Relaxed surfaces of Sc6SiSe5 (C2/m)

Miller indices refer to the conventional cell with roughly a = 6.7 Å, b = 11.6 Å, c = 6.7 Å, beta = 109.4°. A slab's termination, or an adsorbate's site, needn't be the most stable one. Unless it was free, the lattice is the bulk crystal's, which may come from another functional.

A (131) slab with Sc4Se10 beyond the crystal's formula (52 Sc, 50 Se and 8 Si atoms), relaxed in r2SCAN:
110
Lattice="11.6028 0 0 -3.8489 15.4902 0 0 0 26.1332" pbc="T T F"
Se -0.052 3.975 7.544
Se 0.027 7.733 7.493
Se 3.856 7.75 7.494
Si 7.745 7.758 7.491
Se -0.035 11.459 7.517
Se 3.966 11.553 7.521
Se 7.642 15.459 7.53
Se 7.794 3.944 7.557
Se 3.894 4.053 7.616
Se 7.693 11.586 7.61
Se 3.986 15.47 7.566
Sc -2 9.68 7.746
Sc 9.672 1.888 7.784
Sc 1.961 5.744 7.793
Sc 5.875 5.834 7.762
Sc 9.615 5.886 7.783
Sc 5.88 9.634 7.772
Sc 1.935 9.751 7.789
Sc 5.809 13.6 7.763
Sc -0.018 0.09 10.171
Sc 7.757 0.092 10.216
Sc 7.748 7.75 10.202
Sc 0.093 11.616 10.168
Se 1.973 1.911 10.271
Se 5.767 1.91 10.273
Sc -0.044 3.776 10.282
Sc 7.792 3.775 10.296
Sc 0.097 7.845 10.311
Sc 3.776 7.837 10.306
Si 1.935 9.709 10.343
Sc 3.756 11.587 10.268
Se -1.877 13.599 10.299
Se 1.93 13.625 10.325
Si 9.675 1.934 10.365
Sc 3.872 3.838 10.363
Se 1.915 5.796 10.383
Se 5.807 5.831 10.373
Se 9.7 5.832 10.42
Se -1.917 9.696 10.371
Se 5.808 9.695 10.389
Sc 7.794 11.664 10.409
Se 5.791 13.545 10.379
Sc 0.014 15.487 10.57
Sc 1.951 9.686 12.938
Se 0.021 0.033 12.959
Sc 9.665 1.945 13.001
Sc 5.712 2.036 13.027
Se 7.727 7.732 13.031
Se 0.016 11.63 13.041
Se 7.734 0.009 13.067
Sc 2.015 2.027 13.064
Se 0.001 3.878 13.092
Si 3.867 3.873 13.05
Se 7.738 3.873 13.071
Sc 2.032 5.724 13.068
Sc 5.713 5.727 13.054
Se 0.008 7.754 13.067
Se 3.892 7.776 13.102
Sc -2.016 9.784 13.065
Sc 5.906 9.781 13.079
Se 3.881 11.635 13.063
Si 7.752 11.635 13.083
Sc -1.998 13.481 13.069
Sc 5.907 13.472 13.106
Sc 1.954 13.562 13.132
Sc 9.668 5.822 13.195
Se -0.005 15.475 13.175
Sc 0.002 0.02 15.563
Sc 3.825 3.844 15.724
Se 5.812 5.813 15.744
Se 1.919 9.676 15.713
Se 1.893 1.909 15.834
Se 9.689 1.883 15.808
Se 5.828 1.963 15.755
Se 1.933 5.812 15.762
Si 9.684 5.798 15.79
Sc -0.08 7.663 15.822
Sc 7.843 7.67 15.827
Se -1.898 9.712 15.751
Se 5.813 9.677 15.761
Sc 3.827 11.733 15.837
Sc 7.748 11.67 15.77
Si 1.944 13.574 15.769
Sc 7.863 3.921 15.865
Sc 3.871 7.758 15.931
Sc 0.06 11.732 15.851
Se -1.956 13.597 15.862
Se 5.852 13.598 15.861
Sc 3.862 15.416 15.918
Sc -0.076 3.892 15.965
Sc 0.034 15.418 15.962
Sc 9.685 5.757 18.344
Sc -1.945 9.764 18.34
Sc 1.947 13.62 18.349
Sc 5.811 1.907 18.37
Sc 2.017 5.828 18.387
Sc 5.739 5.874 18.362
Sc 2.004 9.621 18.35
Sc 5.744 9.674 18.371
Se 3.926 3.922 18.523
Se 7.725 11.455 18.517
Se 3.978 0.049 18.604
Se 7.634 0.038 18.568
Se 0.052 4.049 18.616
Se 7.653 3.954 18.612
Si 3.874 7.75 18.642
Se -0.011 7.775 18.64
Se 7.763 7.758 18.639
Se 0.068 11.533 18.59
Se 3.825 11.563 18.576

A (131) slab with Sc6Se8 beyond the crystal's formula (54 Sc, 48 Se and 8 Si atoms), relaxed in r2SCAN:
110
Lattice="8.6613 0 0 -1.726 20.751 0 0 0 26.1332" pbc="T T F"
Se 1.503 5.358 7.426
Se 0.022 8.875 7.444
Se -0.043 17.069 7.423
Se 3.376 18.903 7.422
Se -1.516 20.57 7.38
Se 5.273 6.99 7.462
Se 3.482 10.391 7.47
Se 6.88 12.086 7.538
Si 1.734 13.826 7.485
Se 5.215 15.512 7.472
Sc 0.781 19.441 7.749
Sc 7.879 6.489 7.828
Sc 2.61 7.783 7.8
Sc 0.915 11.394 7.843
Sc 4.208 13.009 7.825
Sc -0.783 14.556 7.825
Sc 2.592 16.284 7.802
Sc 6.03 18.143 7.753
Sc 6.036 9.547 7.869
Sc 1.773 5.293 10.124
Sc 6.884 20.644 10.08
Se 6.039 0.91 10.173
Se 0.84 2.596 10.227
Se 4.366 4.286 10.195
Sc 5.057 6.934 10.247
Sc 1.74 13.838 10.22
Sc 3.592 18.995 10.194
Si 2.587 7.776 10.342
Sc 0.098 8.609 10.308
Sc 3.432 10.255 10.286
Sc 5.213 15.683 10.286
Sc -0.12 17.313 10.257
Si 6.061 18.159 10.298
Se 0.909 19.902 10.311
Se 7.741 6.027 10.405
Se 6.093 9.496 10.447
Se 0.871 11.251 10.446
Sc 6.929 12.101 10.419
Se 4.327 12.974 10.432
Se -0.875 14.686 10.432
Se 2.562 16.432 10.446
Sc 6.932 3.415 10.546
Sc 3.451 1.775 10.566
Sc 2.603 7.768 12.938
Sc 6.066 18.16 12.874
Se 8.622 0.003 13.01
Sc 5.945 0.892 12.986
Sc 0.974 2.544 12.988
Sc 4.286 4.208 12.992
Se 1.721 5.178 12.988
Se 3.426 10.381 13.011
Si 6.923 12.097 13.041
Se 3.457 19.012 13.027
Sc 0.895 20 13.018
Si 3.46 1.727 13.092
Se 6.957 3.443 13.122
Se 5.191 6.912 13.067
Se 0.001 8.646 13.145
Sc 6.097 9.616 13.141
Sc 0.747 11.28 13.145
Sc 4.438 12.932 13.147
Se 1.761 13.821 13.124
Sc -0.899 14.575 13.115
Se 5.2 15.563 13.107
Se -0.002 17.288 13.067
Sc 7.78 6.056 13.195
Sc 2.591 16.415 13.259
Sc 3.451 10.409 15.587
Sc 6.931 12.049 15.568
Se 6.056 0.85 15.702
Sc 3.454 1.723 15.715
Se 0.85 2.573 15.687
Se 4.29 4.328 15.687
Se 2.642 7.797 15.728
Se 6.095 18.143 15.687
Se 0.87 19.89 15.701
Sc 6.951 3.569 15.847
Sc 1.624 5.215 15.826
Si 7.796 6.048 15.791
Se -0.913 14.673 15.823
Si 2.596 16.416 15.835
Sc 3.444 18.892 15.847
Sc 5.326 6.89 15.886
Se 6.017 9.538 15.939
Se 0.882 11.228 15.907
Sc 5.065 15.58 15.94
Sc 0.115 17.262 15.876
Sc 6.917 20.737 15.913
Sc -0.051 8.531 16.009
Se 4.344 12.915 15.96
Sc 1.773 13.931 16.053
Sc 6.175 0.816 18.308
Sc 0.807 2.431 18.29
Sc 4.347 4.277 18.264
Sc 7.773 6.041 18.333
Sc 2.504 7.335 18.305
Sc 6.065 18.291 18.332
Sc 0.779 20.019 18.309
Sc -0.785 15.134 18.385
Sc 2.627 16.432 18.38
Si 8.649 -0.002 18.648
Se 3.503 1.738 18.595
Se 6.901 3.433 18.664
Se 1.699 4.949 18.689
Se 5.11 6.834 18.671
Se 0.219 8.467 18.707
Se 5.281 15.672 18.711
Se 0.038 17.506 18.711
Se 3.442 19.063 18.661
Se 1.512 14.005 18.754

A (131) slab with Sc12Se10 beyond the crystal's formula (48 Sc, 40 Se and 6 Si atoms), relaxed in r2SCAN:
94
Lattice="10.9396 0 0 5.4487 16.4293 0 0 0 23.395" pbc="T T F"
Se 5.419 0.034 7.389
Se 0.037 0.053 7.364
Se 5.426 5.411 7.383
Se 8.185 8.192 7.411
Se 13.649 8.189 7.436
Se 5.445 10.998 7.414
Si 10.913 10.971 7.39
Se 13.668 13.703 7.388
Se 8.196 2.772 7.466
Se 10.943 5.455 7.489
Se 8.156 13.748 7.548
Sc 8.207 0.027 7.823
Sc 8.17 5.476 7.837
Sc 5.444 8.18 7.83
Sc 10.922 8.339 7.762
Sc 8.297 10.954 7.764
Sc 13.528 10.961 7.77
Sc 10.92 13.608 7.777
Sc 5.431 13.778 7.823
Sc 2.726 0.08 7.871
Sc 5.459 2.724 7.88
Sc 10.943 2.731 7.878
Sc 2.728 5.463 7.861
Sc 2.733 2.733 9.957
Sc 10.926 10.963 10.109
Sc 5.574 0.035 10.229
Sc 10.839 0.024 10.201
Sc 5.432 5.581 10.224
Sc 2.835 8.207 10.23
Sc 8.049 8.199 10.237
Sc 5.437 10.807 10.206
Sc 13.649 13.834 10.197
Sc 8.19 2.623 10.259
Si 8.201 0.014 10.362
Se 8.194 5.437 10.426
Se 2.717 5.46 10.447
Sc 10.943 5.477 10.402
Si 5.444 8.205 10.364
Se 10.913 8.222 10.377
Se 8.183 10.955 10.377
Se 13.65 10.995 10.423
Se 5.445 13.659 10.413
Sc 8.182 13.706 10.416
Se 10.915 13.706 10.403
Se 2.733 0.013 10.451
Se 5.453 2.784 10.487
Se 10.939 2.753 10.466
Se 13.658 8.244 12.948
Se 10.921 10.921 12.908
Se 5.436 10.952 12.929
Se 13.641 13.691 12.944
Sc 8.193 -0.001 12.979
Se 10.93 0.045 12.982
Se 2.724 2.71 12.972
Se 8.191 2.75 13.018
Se 5.462 5.483 13.018
Si 10.93 5.5 13.031
Sc 5.431 8.227 12.993
Se 8.181 8.267 12.969
Si 8.174 13.691 13.033
Se 10.909 16.428 12.992
Sc 8.185 11.081 13.136
Sc 10.937 2.898 13.189
Sc 2.599 5.498 13.165
Sc 8.325 5.505 13.158
Sc 10.943 8.123 13.171
Sc 5.536 13.68 13.194
Sc 10.801 13.67 13.166
Sc 8.174 16.3 13.198
Sc 5.448 2.742 13.286
Sc 13.641 10.972 13.438
Sc 13.646 8.242 15.534
Sc 5.432 10.974 15.517
Sc 10.916 10.981 15.515
Sc 13.649 13.625 15.524
Sc 5.454 0.097 15.618
Sc 2.847 2.743 15.625
Sc 8.077 2.75 15.631
Sc 5.452 5.365 15.633
Sc 10.93 5.524 15.565
Sc 8.204 8.228 15.558
Sc 8.168 13.677 15.572
Sc 5.452 16.356 15.572
Se 13.667 16.386 15.847
Se 5.431 8.25 15.906
Se 8.178 10.933 15.929
Se 2.706 0.002 16.007
Si 5.461 2.734 16.005
Se 10.929 2.707 15.981
Se 2.725 5.516 15.959
Se 8.19 5.512 15.984
Se 10.948 8.294 16.012
Se 5.398 13.652 16.031
Se 10.956 13.671 16.006

A (131) slab with Sc10Se10 beyond the crystal's formula (46 Sc, 40 Se and 6 Si atoms), relaxed in r2SCAN:
92
Lattice="10.9396 0 0 5.4487 16.4293 0 0 0 23.395" pbc="T T F"
Se 5.388 0.029 7.435
Se 5.385 5.436 7.429
Se 8.165 8.186 7.447
Si 10.909 10.973 7.423
Se 13.664 13.718 7.43
Se 8.043 2.774 7.495
Se 10.929 5.575 7.532
Se 13.655 8.233 7.467
Se 5.446 10.963 7.468
Se 8.16 13.684 7.547
Se 5.488 16.354 7.471
Sc 8.197 0.048 7.822
Sc 8.192 5.459 7.814
Sc 2.664 5.569 7.848
Sc 10.907 8.35 7.779
Sc 8.292 10.929 7.806
Sc 13.527 10.984 7.789
Sc 10.913 13.589 7.789
Sc 5.433 13.669 7.847
Sc 5.367 2.736 7.886
Sc 5.44 8.215 7.867
Sc 8.149 16.363 7.854
Sc 10.81 0.042 10.238
Sc 10.919 10.96 10.159
Sc 5.579 0.025 10.279
Si 8.199 0.014 10.347
Sc 8.238 2.625 10.252
Sc 2.738 2.742 10.281
Se 10.97 2.742 10.264
Sc 5.443 5.596 10.262
Sc 2.831 8.234 10.293
Sc 8.05 8.204 10.287
Sc 5.428 10.821 10.324
Sc 13.65 13.825 10.263
Se 2.725 0.001 10.41
Se 8.19 5.44 10.39
Sc 10.92 5.447 10.366
Se 2.71 5.48 10.407
Si 5.444 8.218 10.402
Se 10.911 8.221 10.381
Se 8.172 10.952 10.411
Se 13.645 11.006 10.406
Se 5.44 13.654 10.429
Sc 8.165 13.692 10.427
Se 10.904 13.7 10.395
Se 5.472 2.786 10.47
Se 10.902 10.918 12.925
Se 5.471 0.005 13
Sc 8.21 0.012 12.968
Se 10.934 0.051 12.966
Se 2.729 2.698 12.989
Se 8.202 2.753 12.984
Se 5.463 5.483 13.014
Si 10.931 5.487 12.994
Se 13.664 8.225 12.988
Sc 5.455 8.258 13.029
Se 8.185 8.264 13.005
Si 8.176 13.69 13.048
Se 13.649 13.703 12.985
Sc 10.947 2.884 13.071
Sc 2.603 5.471 13.102
Sc 8.325 5.5 13.108
Sc 10.931 8.109 13.133
Se 5.404 10.962 13.131
Sc 13.636 10.962 13.114
Sc 8.136 11.079 13.143
Sc 10.795 13.679 13.116
Sc 8.173 16.309 13.132
Sc 5.455 2.744 13.236
Sc 5.564 13.662 13.157
Sc 10.942 0.035 15.548
Sc 10.934 5.49 15.528
Sc 2.771 8.135 15.547
Sc 11.008 10.969 15.509
Sc 13.675 13.77 15.541
Sc 5.461 0.116 15.606
Sc 2.848 2.721 15.606
Sc 8.082 2.775 15.589
Sc 5.467 5.355 15.616
Sc 8.182 8.245 15.581
Sc 8.177 13.657 15.573
Se 8.214 0.02 15.848
Se 10.929 2.742 15.927
Se 2.72 5.471 15.928
Se 8.209 5.518 15.948
Se 5.445 8.13 15.863
Se 8.331 10.93 15.9
Se 5.395 13.779 15.924
Si 5.465 2.731 15.972
Se 10.989 8.269 15.966
Se 10.986 13.676 15.96
Se 8.159 16.416 15.965

A (131) slab with Sc4Se10 beyond the crystal's formula (52 Sc, 50 Se and 8 Si atoms), relaxed in r2SCAN:
110
Lattice="8.6613 0 0 -1.726 20.751 0 0 0 26.1332" pbc="T T F"
Se 3.298 10.28 7.439
Se 7.531 12.441 7.407
Se 0.003 0.011 7.529
Si 6.898 3.397 7.512
Se 1.733 5.105 7.525
Se 5.173 6.774 7.527
Se -0.007 8.396 7.481
Se 5.145 15.718 7.518
Se -0.061 17.375 7.5
Se 3.399 1.71 7.609
Se 3.435 19.157 7.556
Sc 0.721 2.606 7.848
Sc 4.414 4.227 7.845
Sc 7.702 5.869 7.803
Sc 2.635 7.701 7.786
Sc 0.811 10.791 7.767
Sc -1.13 14.99 7.783
Sc 6.062 0.94 7.876
Sc 5.983 18.221 7.853
Sc 0.88 19.89 7.857
Sc 3.493 10.301 10.12
Se 6.11 9.499 10.221
Sc 6.94 12.14 10.241
Se 4.382 12.937 10.205
Sc 5.057 15.652 10.216
Sc 6.907 3.43 10.258
Sc 1.752 5.269 10.333
Sc 5.115 6.963 10.276
Si 2.611 7.77 10.343
Sc 0.079 8.53 10.27
Se 0.893 11.189 10.308
Se -0.915 14.754 10.327
Sc -0.083 17.343 10.308
Sc 3.518 18.955 10.327
Se 7.753 6.007 10.431
Se 2.522 16.473 10.353
Si 6.036 18.154 10.411
Se 0.873 19.894 10.441
Sc 6.87 20.662 10.369
Se 6.037 0.854 10.501
Sc 3.446 1.72 10.493
Se 0.847 2.586 10.452
Se 4.318 4.314 10.465
Si 6.941 12.109 12.944
Sc 4.42 12.925 12.876
Sc 2.612 7.771 12.953
Se 0.001 8.646 13.034
Sc 6.106 9.634 12.954
Se 3.449 10.377 12.999
Sc 0.78 11.294 12.995
Se 1.757 13.817 13.002
Sc -0.869 14.588 13.016
Se 5.207 15.557 13.008
Sc 6.067 18.193 13.05
Se 8.626 0.007 13.131
Sc 0.942 2.53 13.138
Se 6.934 3.447 13.134
Se 1.721 5.178 13.099
Se 5.191 6.912 13.067
Sc 2.59 16.382 13.083
Se -0.002 17.288 13.067
Se 3.45 19.018 13.125
Sc 0.865 19.988 13.117
Si 3.442 1.715 13.19
Sc 4.277 4.19 13.179
Sc 7.771 6.053 13.181
Sc 5.963 0.899 13.258
Sc 6.937 12.104 15.64
Se 4.346 12.97 15.633
Se 2.63 7.817 15.702
Se 6.065 9.51 15.668
Se 0.875 11.238 15.682
Se -0.878 14.681 15.692
Si 2.621 16.421 15.722
Se 0.828 2.636 15.826
Si 7.772 6.054 15.79
Sc -0.031 8.555 15.8
Sc 1.787 13.913 15.765
Sc 5.139 15.62 15.806
Sc 0.079 17.233 15.825
Se 6.134 18.102 15.781
Se 0.911 19.821 15.807
Se 6.001 0.888 15.929
Sc 3.443 1.684 15.892
Se 4.273 4.325 15.912
Sc 1.643 5.294 15.863
Sc 5.268 6.861 15.858
Sc 3.476 10.394 15.875
Sc 3.6 18.923 15.917
Sc 6.89 3.523 16.013
Sc 7.748 6.123 18.347
Sc 2.681 7.955 18.33
Sc 5.969 9.597 18.288
Sc 1.001 11.218 18.286
Sc 4.321 12.884 18.257
Sc -0.884 14.685 18.276
Sc 2.673 16.354 18.28
Sc 0.91 3.033 18.367
Sc 1.125 19.585 18.351
Se 6.984 12.114 18.524
Se 5.21 7.05 18.607
Se -0.012 8.719 18.608
Si 3.485 10.427 18.622
Se 1.719 13.813 18.604
Se 5.222 15.418 18.577
Se 0.057 17.2 18.633
Se 3.512 18.857 18.615
Se 2.852 1.383 18.726
Se 7.084 3.544 18.694
Se 1.728 5.428 18.652

A (131) slab with N added as an adsorbate (1 N, 18 Sc, 15 Se and 3 Si atoms), relaxed in RPBE with the first 23 atoms held:
37
Lattice="8.7741 0 0 3.5138 10.5082 0 0 0 20.7519" pbc="T T F"
Si 7.001 3.49 6.194
Se 1.771 5.236 6.185
Se 5.26 7.014 6.191
Se 8.748 8.757 6.18
Se 3.523 10.49 6.195
Se 3.469 1.729 6.263
Sc 6.175 0.982 6.527
Sc 9.508 2.669 6.519
Sc 4.489 4.321 6.524
Sc 7.863 5.986 6.506
Sc 11.384 7.867 6.589
Sc 6.134 9.626 6.574
Sc 7.007 3.491 9.031
Se 6.138 0.866 9.127
Se 9.643 2.617 9.126
Se 4.374 4.368 9.125
Sc 10.544 5.365 9.124
Se 7.838 6.134 9.102
Sc 5.124 7.04 9.13
Si 11.4 7.871 9.126
Sc 8.901 8.703 9.122
Se 6.187 9.609 9.149
Sc 3.481 10.377 9.128
Sc 3.523 1.761 9.216
Sc 6.142 0.93 11.701
Sc 4.455 4.425 11.708
Sc 7.915 6.142 11.678
Sc 11.365 7.822 11.658
Sc 1.129 2.444 11.892
Se 7.121 3.537 11.95
Sc 6.145 9.987 11.923
Se 8.748 8.76 12.046
Se 12.127 10.395 11.96
Si 3.74 1.91 12.075
Se 1.753 5.229 12.06
Se 5.308 7.065 12.055
N 2.326 1.2 12.913

A (10-1) slab with N added as an adsorbate (1 N, 18 Sc, 15 Se and 3 Si atoms), relaxed in RPBE with the first 23 atoms held:
37
Lattice="7.8482 0 0 0 11.7635 0 0 0 20.7393" pbc="T T F"
Se 5.872 1.939 6.186
Se 1.972 1.98 6.166
Si 5.892 5.882 6.199
Se 1.972 9.784 6.166
Se 5.872 9.824 6.186
Se 1.96 5.882 6.269
Sc 4.02 4.028 6.517
Sc 7.756 4 6.523
Sc 4.02 7.735 6.517
Sc 7.756 7.764 6.523
Sc 0.019 0 6.58
Sc 3.895 0 6.555
Sc 5.875 5.882 9.028
Si 0 0 9.12
Se 3.924 0 9.12
Sc 1.87 1.861 9.115
Sc 5.978 1.861 9.125
Se 0 3.925 9.12
Se 3.924 3.86 9.12
Se 0 7.839 9.12
Se 3.924 7.903 9.12
Sc 1.87 9.903 9.115
Sc 5.978 9.903 9.125
Sc 1.963 5.882 9.197
Sc 3.91 0 11.691
Sc 7.812 0 11.663
Sc 7.838 3.835 11.686
Sc 7.838 7.928 11.686
Se 6.029 5.882 11.81
Sc 3.755 4.233 11.893
Sc 3.755 7.53 11.893
Se 1.969 1.941 12.065
Se 5.816 1.957 12.063
Si 1.664 5.882 12.055
Se 1.969 9.822 12.065
Se 5.816 9.807 12.063
N 3.241 5.882 12.909

A (10-1) slab (24 Sc, 20 Se and 4 Si atoms), relaxed in r2SCAN:
48
Lattice="7.7487 0 0 0 11.6115 0 0 0 23.3842" pbc="T T F"
Se 5.793 1.916 7.432
Se 1.955 1.957 7.421
Si 5.819 5.806 7.443
Se 1.955 9.654 7.421
Se 5.793 9.696 7.432
Se 1.935 5.806 7.532
Sc 0.011 0 7.843
Sc 3.859 0 7.842
Sc 7.661 3.946 7.793
Sc 3.967 3.966 7.786
Sc 3.967 7.645 7.786
Sc 7.661 7.666 7.793
Sc 1.847 1.824 10.247
Sc 5.81 5.806 10.189
Sc 1.847 9.787 10.247
Sc 5.894 1.83 10.254
Sc 5.894 9.781 10.254
Se 3.873 0 10.444
Si 7.743 0 10.371
Se 3.871 3.82 10.383
Se 0.002 3.87 10.396
Sc 1.942 5.806 10.409
Se 0.002 7.742 10.396
Se 3.871 7.792 10.383
Se 5.808 5.806 12.941
Sc 7.739 0 12.975
Se 1.93 1.936 12.988
Se 5.81 1.986 13.001
Si 1.937 5.806 13.013
Se 5.81 9.625 13.001
Se 1.93 9.676 12.988
Sc 0.085 3.981 13.137
Sc 3.787 3.975 13.13
Sc 0.085 7.63 13.137
Sc 3.787 7.636 13.13
Sc 3.871 0 13.195
Sc 1.921 5.806 15.542
Sc 5.821 5.806 15.542
Sc 5.714 1.839 15.599
Sc 2.019 1.86 15.591
Sc 2.019 9.752 15.591
Sc 5.714 9.772 15.599
Si 3.862 0 15.942
Se 7.746 0 15.852
Se 7.726 3.849 15.964
Se 3.887 3.89 15.952
Se 3.887 7.722 15.952
Se 7.726 7.763 15.964
